Relaxed surfaces of Ge4Zr3TeSb (Amm2)

Miller indices refer to the conventional cell with roughly a = 3.8 Å, b = 3.8 Å, c = 49.8 Å. A slab's termination, or an adsorbate's site, needn't be the most stable one. Unless it was free, the lattice is the bulk crystal's, which may come from another functional.

A (001) slab (8 Ge, 2 Sb, 2 Te and 6 Zr atoms), relaxed in r2SCAN with the first 10 atoms held:
18
Lattice="3.7868 0 0 0 3.7971 0 0 0 38.2224" pbc="T T F"
Zr 0 0 13.101
Sb 1.893 1.899 14.34
Sb 0 0 16.254
Zr 1.893 1.899 17.492
Ge 1.893 0 19.629
Ge 0 1.899 19.634
Zr 0 0 21.853
Ge 1.893 1.899 22.564
Ge 0 1.899 24.329
Zr 1.893 0 25.078
Te 0 0 7.47
Zr 1.893 1.899 8.77
Ge 1.893 0 10.942
Ge 0 1.899 10.944
Ge 0 0 27.281
Ge 1.893 1.899 27.275
Zr 0 1.899 29.42
Te 1.893 0 30.751
